Relaxed point defects in Bi2TeS5 (Cmcm)

Each is one defect in a periodic cell, named by the atoms that it adds and removes. Nearby atoms may have rearranged, and its site needn't be the most stable one. Unless it was free, the lattice is the bulk crystal's, which may come from another functional.

F in place of one S atom (Bi12FS29Te6, charge -1), loosely relaxed in r2SCAN:
48
Lattice="-8.276 -7.1393 0 8.276 -7.1393 0 0 0 12.7595" pbc="T T T"
S 0.04 -4.389 0.743
S -2.701 -11.484 0.755
S 2.769 -11.467 0.784
Bi -2.839 -4.766 0.838
Bi 2.774 -4.74 0.849
Bi -0.036 -12.102 0.888
S -2.816 -7.873 1.495
S 3.028 -7.858 1.483
S 0.13 -0.817 1.487
F -0.02 -11.499 3.201
Te -2.733 -9.59 3.181
Te 2.832 -9.545 3.189
S -2.994 -2.997 3.187
S 3.002 -2.947 3.186
Te 0.058 -2.552 3.19
S -2.806 -7.876 4.877
S 3.033 -7.858 4.891
S 0.161 -0.817 4.888
Bi -0.041 -12.113 5.504
Bi 2.771 -4.751 5.542
S -2.697 -11.482 5.613
S 2.773 -11.473 5.598
Bi -2.838 -4.771 5.561
S 0.043 -4.391 5.642
S 0.092 -9.89 6.839
Bi -2.624 -9.367 7.098
Bi 2.819 -9.379 7.109
S -2.682 -2.748 7.107
S 2.872 -2.74 7.105
Bi 0.098 -2.282 7.115
S -0.407 -13.534 7.845
S -3.235 -6.386 7.809
S 2.444 -6.386 7.804
Te -0.266 -11.905 9.571
S -2.504 -11.092 9.576
S 2.956 -11.099 9.57
Te -3.066 -4.786 9.574
Te 2.506 -4.785 9.576
S 0.232 -4.051 9.569
S -0.37 -13.525 11.307
S -3.25 -6.381 11.336
S 2.435 -6.384 11.346
Bi -2.634 -9.368 12.032
Bi 2.81 -9.378 12.023
S -2.692 -2.754 12.037
S 2.862 -2.734 12.039
Bi 0.086 -2.287 12.02
S 0.083 -9.883 12.311

F in place of one S atom (Bi12FS29Te6, atomic moments summing to 0.6 μB), loosely relaxed in r2SCAN:
48
Lattice="-8.276 -7.1393 0 8.276 -7.1393 0 0 0 12.7595" pbc="T T T"
S -2.728 -11.506 0.737
S 2.772 -11.464 0.788
Bi -2.847 -4.85 0.768
Bi 2.739 -4.815 0.771
S 0.027 -4.355 0.757
Bi -0.05 -12.016 0.897
S -2.927 -7.9 1.489
S 3.217 -7.853 1.469
S 0.207 -0.743 1.452
F -0.065 -11.331 3.196
Te -2.875 -9.582 3.188
Te 2.99 -9.502 3.195
S -2.977 -3.135 3.19
S 2.99 -3.057 3.191
Te 0.09 -2.362 3.185
S -2.924 -7.898 4.887
S 3.238 -7.853 4.914
S 0.203 -0.741 4.915
Bi -0.049 -12.021 5.488
S -2.721 -11.502 5.633
S 2.778 -11.467 5.604
Bi -2.844 -4.852 5.633
Bi 2.738 -4.825 5.615
S 0.032 -4.355 5.615
S 0.09 -9.801 6.79
Bi -2.632 -9.406 7.123
Bi 2.853 -9.398 7.124
S -2.673 -2.798 7.148
S 2.852 -2.779 7.143
Bi 0.102 -2.3 7.153
S -0.353 -13.499 7.826
S -3.255 -6.422 7.84
S 2.374 -6.403 7.834
Te -0.258 -11.9 9.57
S -2.517 -11.111 9.57
S 2.945 -11.1 9.571
Te -3.075 -4.786 9.579
Te 2.501 -4.766 9.576
S 0.213 -4.019 9.566
S -0.337 -13.494 11.322
S -3.28 -6.418 11.314
S 2.382 -6.404 11.317
Bi -2.645 -9.408 12.01
Bi 2.836 -9.4 12.017
S -2.686 -2.802 12.004
S 2.841 -2.776 11.991
Bi 0.088 -2.308 11.971
S 0.079 -9.799 12.351

F in place of one S atom (Bi12FS29Te6, charge +1), loosely relaxed in r2SCAN:
48
Lattice="-8.276 -7.1393 0 8.276 -7.1393 0 0 0 12.7595" pbc="T T T"
Bi -2.803 -4.944 0.679
Bi 2.749 -4.918 0.67
S 0.072 -4.385 0.695
S -2.718 -11.447 0.822
S 2.865 -11.428 0.888
Bi -0.025 -11.897 0.956
S -3.465 -7.858 1.411
S 3.663 -7.823 1.403
S 0.111 -0.764 1.438
F -0.045 -11.199 3.187
Te -3.233 -9.399 3.187
Te 3.394 -9.363 3.19
S -2.658 -3.25 3.187
S 2.776 -3.231 3.185
Te 0.086 -2.33 3.167
S 0.059 -0.765 4.897
S -3.475 -7.858 4.957
S 3.688 -7.813 4.963
Bi -0.013 -11.896 5.422
S -2.7 -11.453 5.546
S 2.881 -11.436 5.496
S 0.086 -4.385 5.648
Bi -2.79 -4.945 5.705
Bi 2.755 -4.925 5.696
S 0.135 -9.607 6.549
Bi -2.627 -9.406 7.101
Bi 2.899 -9.404 7.081
S -2.63 -2.857 7.238
S 2.889 -2.848 7.228
Bi 0.112 -2.352 7.194
S -0.293 -13.389 7.796
S 2.358 -6.456 7.862
S -3.384 -6.443 7.855
Te -0.208 -11.851 9.56
S -2.476 -11.013 9.555
S 2.954 -11.046 9.559
Te -3.084 -4.788 9.579
Te 2.553 -4.765 9.564
S 0.236 -4.064 9.554
S -0.306 -13.379 11.332
S 2.397 -6.455 11.268
S -3.418 -6.44 11.29
S -2.652 -2.859 11.907
S 2.872 -2.843 11.891
Bi 0.1 -2.357 11.903
Bi -2.636 -9.402 12.023
Bi 2.876 -9.404 12.049
S 0.114 -9.595 12.615

F in place of one S atom (Bi12FS29Te6, atomic moments summing to 0.6 μB), loosely relaxed in HSE06:
48
Lattice="-8.276 -7.1393 0 8.276 -7.1393 0 0 0 12.7595" pbc="T T T"
S -2.739 -11.495 0.722
Bi -2.875 -4.861 0.74
Bi 2.717 -4.827 0.739
S 2.766 -11.458 0.768
S 0.026 -4.339 0.758
Bi -0.074 -12.003 0.886
S -2.943 -7.933 1.496
S 3.226 -7.884 1.475
S 0.23 -0.762 1.456
F -0.079 -11.347 3.195
Te -2.916 -9.603 3.188
Te 3.009 -9.523 3.19
S -3.004 -3.156 3.194
S 3.032 -3.094 3.193
Te 0.079 -2.352 3.183
S -2.949 -7.931 4.878
S 3.24 -7.887 4.902
S 0.209 -0.76 4.91
Bi -0.068 -12.007 5.497
S 2.779 -11.458 5.624
S 0.034 -4.34 5.616
S -2.731 -11.495 5.653
Bi -2.862 -4.867 5.66
Bi 2.721 -4.834 5.651
S 0.086 -9.794 6.749
Bi -2.62 -9.403 7.094
Bi 2.862 -9.392 7.102
S -2.68 -2.815 7.135
S 2.85 -2.797 7.144
Bi 0.115 -2.319 7.129
S -0.315 -13.462 7.838
S 2.377 -6.371 7.846
S -3.27 -6.392 7.856
Te -0.246 -11.868 9.571
S -2.482 -11.09 9.566
S 2.971 -11.086 9.57
Te -3.081 -4.768 9.582
Te 2.499 -4.741 9.571
S 0.236 -4.011 9.567
S -0.317 -13.459 11.309
S -3.294 -6.391 11.302
S 2.377 -6.369 11.301
Bi -2.627 -9.405 12.038
Bi 2.852 -9.396 12.042
S -2.69 -2.818 12.016
S 2.841 -2.799 11.992
Bi 0.106 -2.324 11.997
S 0.078 -9.79 12.398

F in place of one S atom (Bi12FS29Te6, charge -1), relaxed in HSE06:
48
Lattice="-8.276 -7.1393 0 8.276 -7.1393 0 0 0 12.7595" pbc="T T T"
S -2.711 -11.476 0.742
S 0.034 -4.377 0.737
S 2.757 -11.458 0.761
Bi -2.873 -4.781 0.796
Bi 2.747 -4.75 0.808
Bi -0.067 -12.106 0.878
S -2.793 -7.91 1.508
S 3.011 -7.893 1.492
S 0.159 -0.847 1.497
F -0.046 -11.48 3.198
Te -2.783 -9.618 3.185
Te 2.859 -9.572 3.189
S -3.071 -3.029 3.186
S 3.087 -2.963 3.188
Te 0.051 -2.58 3.188
S -2.793 -7.912 4.865
S 3.012 -7.891 4.882
S 0.168 -0.847 4.878
Bi -0.065 -12.113 5.508
S -2.705 -11.476 5.628
S 2.764 -11.463 5.62
Bi -2.867 -4.784 5.599
Bi 2.749 -4.76 5.588
S 0.04 -4.379 5.645
S 0.087 -9.896 6.8
Bi -2.611 -9.373 7.071
Bi 2.822 -9.376 7.085
S -2.696 -2.76 7.104
S 2.871 -2.746 7.108
Bi 0.105 -2.277 7.072
S -3.222 -6.349 7.824
S 2.473 -6.348 7.815
S -0.379 -13.501 7.853
Te -0.261 -11.885 9.569
S -2.471 -11.075 9.572
S 2.983 -11.085 9.568
Te -3.066 -4.748 9.576
Te 2.505 -4.746 9.576
S 0.257 -4.048 9.569
S -0.358 -13.493 11.295
S -3.239 -6.346 11.324
S 2.46 -6.346 11.337
Bi 2.816 -9.374 12.047
S -2.704 -2.762 12.044
S 2.862 -2.743 12.038
Bi -2.616 -9.372 12.059
Bi 0.097 -2.279 12.064
S 0.08 -9.889 12.35

F in place of one S atom (Bi12FS29Te6, charge +1), loosely relaxed in HSE06:
48
Lattice="-8.276 -7.1393 0 8.276 -7.1393 0 0 0 12.7595" pbc="T T T"
Bi 2.72 -4.919 0.64
Bi -2.831 -4.938 0.657
S 0.072 -4.376 0.678
S -2.724 -11.448 0.803
Bi -0.056 -11.892 0.941
S 2.864 -11.42 0.88
S -3.441 -7.875 1.423
S 3.66 -7.827 1.413
S 0.132 -0.794 1.449
F -0.096 -11.219 3.187
Te -3.29 -9.418 3.184
Te 3.443 -9.373 3.183
S -2.632 -3.233 3.191
S 2.734 -3.219 3.186
Te 0.098 -2.34 3.169
S -3.461 -7.878 4.942
S 0.079 -0.795 4.892
S 3.682 -7.83 4.951
Bi -0.04 -11.894 5.436
S 2.886 -11.424 5.502
S -2.707 -11.451 5.566
Bi -2.811 -4.943 5.731
Bi 2.73 -4.926 5.727
S 0.088 -4.377 5.667
S 0.135 -9.628 6.549
Bi -2.628 -9.415 7.08
Bi 2.92 -9.412 7.055
S -2.622 -2.879 7.226
S 2.888 -2.866 7.22
Bi 0.117 -2.354 7.175
S -0.268 -13.354 7.809
S -3.386 -6.426 7.863
S 2.361 -6.433 7.876
Te -0.204 -11.818 9.562
S -2.452 -11.001 9.555
S 2.976 -11.032 9.562
Te -3.096 -4.78 9.572
Te 2.542 -4.75 9.56
S 0.257 -4.047 9.555
S -0.289 -13.345 11.322
S -3.423 -6.418 11.279
S 2.382 -6.429 11.25
S -2.644 -2.883 11.913
S 2.874 -2.863 11.9
Bi 0.112 -2.355 11.925
Bi -2.631 -9.411 12.05
Bi 2.904 -9.411 12.083
S 0.117 -9.614 12.614

Pb in place of one Bi atom (Bi11PbS30Te6, charge +1), relaxed in r2SCAN:
48
Lattice="-8.276 -7.1393 0 8.276 -7.1393 0 0 0 12.7595" pbc="T T T"
S -0.117 -9.423 0.4
Bi 2.685 -4.988 0.671
Bi -2.905 -4.931 0.743
S -0.033 -4.397 0.659
S -2.874 -11.471 0.816
Pb -0.097 -12.207 1.023
S 2.755 -11.439 0.951
S -3.528 -7.883 1.449
S 0.665 -0.839 1.371
S 3.644 -7.836 1.487
S -0.271 -9.149 2.425
Te -2.733 -9.439 3.055
Te 0.388 -2.431 3.144
S -2.826 -3.287 3.225
S 2.616 -3.339 3.165
Te 3.27 -9.459 3.255
S -2.479 -7.87 4.826
S 0.599 -0.792 4.87
S 3.68 -7.863 4.979
S -2.703 -11.539 5.548
S 2.781 -11.437 5.542
Bi 2.684 -4.996 5.594
S 0.01 -4.411 5.575
Bi -0.041 -12.065 5.686
Bi -2.874 -4.942 5.685
S 0.106 -9.852 6.926
Bi -2.605 -9.459 7.069
S 2.872 -2.912 7.107
Bi 0.203 -2.372 7.09
Bi 2.998 -9.412 7.157
S -2.639 -2.915 7.271
S -3.492 -6.522 7.835
S 2.182 -6.528 7.773
S -0.238 -13.49 7.878
Te 2.457 -4.875 9.484
S 0.204 -4.061 9.501
Te -0.25 -11.818 9.593
S -2.512 -11.089 9.552
S 2.916 -11.051 9.564
Te -3.179 -4.902 9.561
S 2.343 -6.526 11.227
S -0.29 -13.424 11.32
S -3.581 -6.461 11.346
S 2.774 -2.94 11.795
S -2.752 -2.858 11.919
Bi 0.108 -2.335 11.932
Bi -2.884 -9.371 12.079
Bi 2.974 -9.391 12.172

Pb in place of one Bi atom (Bi11PbS30Te6, charge -1), relaxed in r2SCAN:
48
Lattice="-8.276 -7.1393 0 8.276 -7.1393 0 0 0 12.7595" pbc="T T T"
S 2.753 -11.467 0.8
S -2.837 -11.388 0.845
Bi -2.867 -4.819 0.763
Bi 2.728 -4.792 0.765
S -0.031 -4.393 0.765
Pb -0.104 -12.16 0.855
S -2.027 -7.789 1.443
S 3.233 -7.841 1.467
S 0.471 -0.815 1.497
Te 3.091 -9.491 3.178
Te -2.343 -9.397 3.184
S -2.92 -3.152 3.211
S 2.598 -3.191 3.235
Te 0.313 -2.465 3.196
S -0.138 -10.277 3.261
S 3.265 -7.852 4.927
S 0.412 -0.773 4.911
S -2.159 -7.776 4.958
Bi -0.184 -12.017 5.625
S 2.687 -11.499 5.638
S -2.829 -11.411 5.574
Bi -2.908 -4.864 5.666
Bi 2.616 -4.869 5.672
S -0.061 -4.389 5.69
Bi -2.616 -9.385 7.137
Bi 2.864 -9.417 7.13
S 2.801 -2.769 7.14
Bi 0.103 -2.265 7.146
S 0.04 -9.993 7.183
S -2.725 -2.78 7.165
S 7.516 -6.485 7.763
S -3.298 -6.417 7.872
S 2.299 -6.428 7.888
Te -0.433 -12.095 9.609
S -2.626 -11.076 9.57
S 2.901 -11.102 9.594
Te -3.109 -4.755 9.604
Te 2.446 -4.755 9.606
S 0.159 -4.017 9.593
S 7.486 -6.577 11.271
S -3.265 -6.41 11.316
S 2.373 -6.403 11.324
S 0.063 -10.073 11.854
Bi -2.498 -9.413 12.013
Bi 2.815 -9.435 12.009
S -2.733 -2.783 11.964
S 2.803 -2.756 11.965
Bi 0.119 -2.33 11.995

One interstitial H atom (Bi12HS30Te6, charge +1), loosely relaxed in r2SCAN:
49
Lattice="-8.276 -7.1393 0 8.276 -7.1393 0 0 0 12.7595" pbc="T T T"
S -0.07 -4.354 0.74
Bi -0.115 -12.074 0.82
S -2.815 -11.557 0.785
S 2.696 -11.444 0.816
Bi -2.921 -4.922 0.758
Bi 2.602 -4.941 0.75
S 3.473 -7.837 1.437
S 0.655 -0.709 1.398
S -2.315 -7.919 1.476
S -0.162 -10.237 3.194
Te -2.487 -9.548 3.209
Te 3.191 -9.44 3.194
S -2.885 -3.249 3.182
S 2.612 -3.204 3.159
Te 0.38 -2.302 3.172
S -2.384 -7.879 4.909
S 3.492 -7.823 4.928
S 0.555 -0.682 4.902
Bi -0.075 -11.85 5.482
S -0.044 -4.348 5.544
S 2.727 -11.424 5.583
Bi -2.896 -4.883 5.63
Bi 2.63 -4.889 5.59
S -2.77 -11.535 5.694
S 0.071 -9.849 7.064
Bi -2.635 -9.401 7.131
Bi 2.928 -9.369 7.119
S 2.828 -2.839 7.123
Bi 0.146 -2.317 7.081
S -2.682 -2.854 7.182
S -3.47 -6.475 7.813
S 2.156 -6.457 7.797
H 6.586 -6.298 7.787
S -0.357 -13.51 7.914
Te 2.394 -4.842 9.545
S 0.163 -3.971 9.546
S -2.551 -11.142 9.601
S 2.92 -11.06 9.564
Te -3.151 -4.895 9.571
Te -0.251 -11.652 9.808
S -0.315 -13.5 11.317
S -3.437 -6.496 11.322
S 2.196 -6.482 11.282
S 0.002 -9.997 11.972
Bi -2.74 -9.468 12.046
Bi 2.949 -9.415 12.013
S -2.711 -2.883 11.964
S 2.785 -2.888 11.956
Bi 0.126 -2.314 11.983

One interstitial H atom (Bi12HS30Te6, charge -1), loosely relaxed in r2SCAN:
49
Lattice="-8.276 -7.1393 0 8.276 -7.1393 0 0 0 12.7595" pbc="T T T"
S -2.678 -11.477 0.702
S 0.086 -4.445 0.667
S 2.841 -11.468 0.755
Bi 0.03 -11.823 0.901
Bi -2.731 -4.764 0.909
Bi 2.807 -4.758 0.901
H -6.738 -8.027 1.547
S -2.693 -7.921 1.476
S 2.972 -7.901 1.497
S 0.206 -0.838 1.536
S 0.065 -10.129 3.148
Te -2.702 -9.673 3.155
Te 2.87 -9.651 3.175
S -2.74 -3.042 3.197
S 2.883 -3.016 3.189
Te 0.087 -2.762 3.344
S -2.687 -7.912 4.826
S 2.951 -7.886 4.844
S 0.105 -0.85 4.838
Bi 0.031 -11.825 5.387
Bi -2.783 -4.755 5.484
Bi 2.849 -4.709 5.472
S -2.668 -11.457 5.601
S 2.836 -11.458 5.621
S 0.095 -4.287 5.56
S 0.135 -9.866 6.996
Bi -2.638 -9.322 7.086
Bi 2.887 -9.314 7.086
S -2.623 -2.764 7.08
S 2.886 -2.717 7.073
Bi 0.102 -2.126 7.123
S -0.463 -13.539 7.704
S -3.237 -6.403 7.772
S 2.39 -6.349 7.774
Te -0.257 -12.037 9.543
S -2.489 -11.138 9.548
S 3.006 -11.088 9.564
Te -3.058 -4.852 9.568
Te 2.583 -4.808 9.563
S 0.259 -4.062 9.575
S -0.331 -13.57 11.333
S 2.511 -6.38 11.333
S -3.262 -6.393 11.367
Bi 0.122 -2.417 11.831
Bi 2.893 -9.352 12.013
Bi -2.629 -9.347 11.972
S 0.131 -9.862 12.059
S -2.618 -2.751 12.098
S 2.873 -2.736 12.09

Sb in place of one S atom (Bi12S29SbTe6, charge +1), loosely relaxed in r2SCAN:
48
Lattice="-8.276 -7.1393 0 8.276 -7.1393 0 0 0 12.7595" pbc="T T T"
S 2.843 -11.368 0.667
Bi -0.01 -11.85 0.803
Bi -2.699 -4.581 0.783
S 0.117 -4.255 0.758
S -2.629 -11.142 0.855
Bi 2.852 -4.78 0.912
S 2.506 -7.879 1.318
S -2.004 -7.621 1.279
S 0.105 -0.756 1.516
Te 2.594 -9.773 2.816
Te -2.518 -9.291 2.933
S -2.486 -3.005 3.139
Te -0.006 -2.578 3.11
S 2.767 -3.522 3.198
Sb 0.038 -9.417 4.665
S 2.015 -7.971 4.694
S 0.146 -0.835 4.89
S -1.838 -7.823 5.006
Bi 2.781 -5.004 5.419
S 2.782 -11.576 5.52
Bi -2.761 -4.779 5.46
S -2.536 -11.534 5.554
S 0.095 -4.485 5.6
Bi -0.041 -12.521 6.012
S 2.928 -2.894 6.923
S -2.611 -2.719 6.979
Bi 0.177 -2.404 7.094
Bi -2.722 -9.589 7.245
Bi 2.928 -9.575 7.158
S 0.137 -10.118 7.35
S -3.031 -6.413 7.742
S 2.132 -6.617 7.791
S -0.48 -13.76 8.237
S 2.961 -11.129 9.391
Te 2.345 -5.078 9.54
Te -2.994 -4.793 9.451
S -2.563 -11.133 9.611
S 0.192 -4.014 9.559
Te -0.268 -11.82 9.768
S -3.344 -6.241 11.301
S 1.862 -6.481 11.385
S -0.611 -13.424 11.578
Bi 2.889 -9.164 11.835
S 0.126 -9.889 11.904
Bi -2.681 -9.107 11.919
S -2.601 -2.576 11.938
Bi 0.19 -2.156 11.988
S 2.945 -2.664 12.17

Sb in place of one S atom (Bi12S29SbTe6, charge -1), loosely relaxed in r2SCAN:
48
Lattice="-8.276 -7.1393 0 8.276 -7.1393 0 0 0 12.7595" pbc="T T T"
Bi 0.044 -12.109 0.639
S -0.06 -4.453 0.739
S -2.801 -11.467 0.823
S 2.673 -11.49 0.78
Bi -2.722 -4.852 0.824
Bi 2.772 -4.823 0.883
S -3.115 -7.872 1.443
S 2.752 -7.863 1.429
S -0.165 -0.88 1.549
Te -2.759 -9.583 3.109
Te 2.627 -9.597 3.112
S -2.628 -3.256 3.212
S 2.559 -3.323 3.188
Te -0.145 -2.63 3.241
Sb -0.085 -8.801 3.946
S -0.187 -0.813 4.841
S -2.605 -7.89 4.904
S 2.573 -7.904 4.902
Bi -0.061 -11.514 5.411
Bi 2.712 -4.796 5.432
Bi -2.779 -4.814 5.522
S -2.838 -11.479 5.649
S 2.67 -11.485 5.62
S -0.086 -4.373 5.718
S -2.858 -2.785 7.127
S 2.62 -2.778 7.052
Bi -0.103 -2.187 7.129
Bi -2.966 -9.437 7.221
Bi 2.754 -9.436 7.198
S -0.127 -9.891 7.378
S 0.323 -13.461 7.738
S 3.262 -6.46 7.774
S -2.294 -6.442 7.797
Te 0.232 -11.882 9.436
S -2.987 -11.134 9.545
S 2.544 -11.194 9.565
Te -2.441 -4.867 9.564
Te 3.052 -4.945 9.557
S -0.205 -4.035 9.556
S 0.355 -13.594 11.317
S -2.242 -6.462 11.336
S 3.396 -6.455 11.342
Bi -2.893 -9.398 11.992
Bi 2.685 -9.389 11.974
S -2.873 -2.8 12.035
S 2.641 -2.814 12.031
Bi -0.088 -2.309 12.044
S -0.118 -9.878 12.142

P in place of one S atom (Bi12PS29Te6, charge +1), loosely relaxed in r2SCAN:
48
Lattice="-8.276 -7.1393 0 8.276 -7.1393 0 0 0 12.7595" pbc="T T T"
Bi 0.043 -12.115 0.56
Bi 2.922 -4.857 0.669
S -2.471 -11.408 0.83
Bi -2.568 -4.856 0.777
S 0.296 -4.336 0.824
S 3.052 -11.378 0.958
S -3.275 -7.833 1.436
S 2.628 -7.84 1.423
S -0.437 -0.759 1.435
Te 2.765 -9.602 3.039
Te -2.972 -9.45 3.188
S -2.365 -3.257 3.215
S 3.085 -3.246 3.153
Te -0.118 -2.365 3.193
P 0.414 -9.457 3.874
S 1.727 -8.114 4.868
S -3.315 -7.86 4.935
S -0.368 -0.71 4.89
Bi 0.191 -11.841 5.548
S -2.467 -11.429 5.489
S 0.308 -4.289 5.541
S 3.079 -11.512 5.581
Bi 2.871 -4.929 5.615
Bi -2.557 -4.938 5.668
Bi -2.641 -9.436 7.103
Bi 0.16 -2.202 7.109
Bi 2.972 -9.534 7.22
S 3.048 -2.92 7.179
S -2.436 -2.848 7.213
S 0.318 -10.027 7.367
S -0.56 -13.564 7.776
S 2.241 -6.516 7.768
S -3.074 -6.465 7.87
Te -0.226 -11.965 9.463
S 3.099 -11.116 9.523
Te 2.533 -4.904 9.514
S 0.323 -3.971 9.523
S -2.449 -11.057 9.56
Te -2.891 -4.813 9.589
S -0.577 -13.597 11.293
S 2.177 -6.47 11.302
S -3.332 -6.37 11.347
S 3.055 -2.838 11.829
S 0.299 -9.962 11.909
S -2.485 -2.833 11.922
Bi -2.627 -9.334 12.007
Bi 2.906 -9.342 11.99
Bi 0.137 -2.271 12.021

P in place of one S atom (Bi12PS29Te6, charge -1), relaxed in r2SCAN:
48
Lattice="-8.276 -7.1393 0 8.276 -7.1393 0 0 0 12.7595" pbc="T T T"
S 2.48 -11.477 0.843
Bi -2.896 -4.864 0.765
Bi 2.589 -4.867 0.752
S -0.268 -4.357 0.794
Bi -0.19 -11.969 0.927
S -3.055 -11.406 0.878
S -2.157 -7.808 1.418
S 2.995 -7.88 1.477
S 0.268 -0.75 1.502
P -0.171 -10.322 3.193
Te 2.855 -9.55 3.192
Te -2.494 -9.414 3.183
S -3.082 -3.184 3.193
S 2.404 -3.203 3.198
Te 0.11 -2.441 3.191
S 2.972 -7.875 4.905
S 0.268 -0.746 4.878
S -2.175 -7.804 4.951
Bi -0.199 -11.956 5.455
S -3.061 -11.394 5.503
S 2.475 -11.465 5.55
Bi -2.907 -4.843 5.611
Bi 2.579 -4.849 5.634
S -0.271 -4.342 5.594
Bi -2.849 -9.377 7.096
Bi 2.57 -9.428 7.124
Bi -0.139 -2.225 7.138
S -0.289 -10.075 7.233
S -3.056 -2.78 7.162
S 2.48 -2.792 7.173
S -7.49 -6.592 7.764
S -2.434 -6.393 7.846
S 3.203 -6.416 7.834
Te 0.347 -12.296 9.574
S -3.05 -11.073 9.572
S 2.477 -11.11 9.575
Te 2.977 -4.787 9.569
Te -2.595 -4.743 9.565
S -0.309 -3.957 9.572
S -2.439 -6.397 11.285
S 3.181 -6.422 11.306
S -7.497 -6.605 11.374
S -0.281 -10.085 11.915
Bi -2.848 -9.396 12.035
Bi 2.576 -9.446 12.023
S -3.048 -2.792 11.98
S 2.489 -2.804 11.979
Bi -0.136 -2.245 12.007

One S vacancy (Bi16S39Te8), relaxed in r2SCAN+rVV10:
63
Lattice="11.0045 0 0 11.0045 0 12.6904 22.009 -13.9506 0" pbc="T T T"
Bi 22.009 -11.65 0.703
Bi 27.511 -11.681 0.699
S 19.253 -11.364 0.714
S 24.765 -11.364 0.714
S 16.507 -4.427 0.753
S 11.005 -4.336 0.801
Bi 8.264 -4.641 0.89
Bi 13.745 -4.641 0.89
S 13.909 -7.724 1.406
S 19.105 -7.724 1.406
S 5.502 -0.753 1.464
S 11.005 -0.696 1.489
Te 19.137 -9.281 3.148
Te 24.881 -9.281 3.148
S 27.511 -9.972 3.154
S 22.009 -9.871 3.175
S 8.255 -2.926 3.211
S 13.754 -2.926 3.211
Te 11.005 -2.266 3.246
Te 16.507 -2.337 3.2
S 19.116 -7.705 4.9
S 24.902 -7.705 4.9
S 5.502 -0.767 4.947
S 11.005 -0.64 4.943
Bi 33.014 -11.399 5.268
Bi 27.511 -11.665 5.486
Bi 13.761 -4.634 5.528
Bi 19.253 -4.634 5.528
S 24.752 -11.399 5.656
S 30.27 -11.399 5.656
S 16.507 -4.418 5.661
S 22.009 -4.275 5.73
S 22.009 -9.47 6.986
S 27.511 -9.634 7.118
S 13.752 -2.581 7.109
S 19.261 -2.581 7.109
Bi 24.762 -9.318 7.198
Bi 30.26 -9.318 7.198
Bi 16.507 -2.374 7.263
Bi 11.005 -2.259 7.278
S 38.516 -13.28 7.745
S 19.298 -6.246 7.816
S 24.72 -6.246 7.816
Te 33.014 -11.709 9.267
Te 27.511 -11.658 9.455
S 30.378 -11.054 9.489
S 35.649 -11.054 9.489
S 22.009 -3.988 9.527
Te 19.281 -4.654 9.552
Te 24.737 -4.654 9.552
S 16.507 -4.09 9.552
S 33.014 -13.183 11.133
S 38.516 -13.288 11.181
S 24.673 -6.244 11.283
S 30.349 -6.244 11.283
S 27.511 -9.617 11.832
Bi 30.305 -9.354 11.772
Bi 35.722 -9.354 11.772
Bi 16.507 -2.376 11.868
Bi 22.009 -2.277 11.905
S 19.261 -2.593 11.989
S 24.757 -2.593 11.989
S 33.014 -9.403 12.166
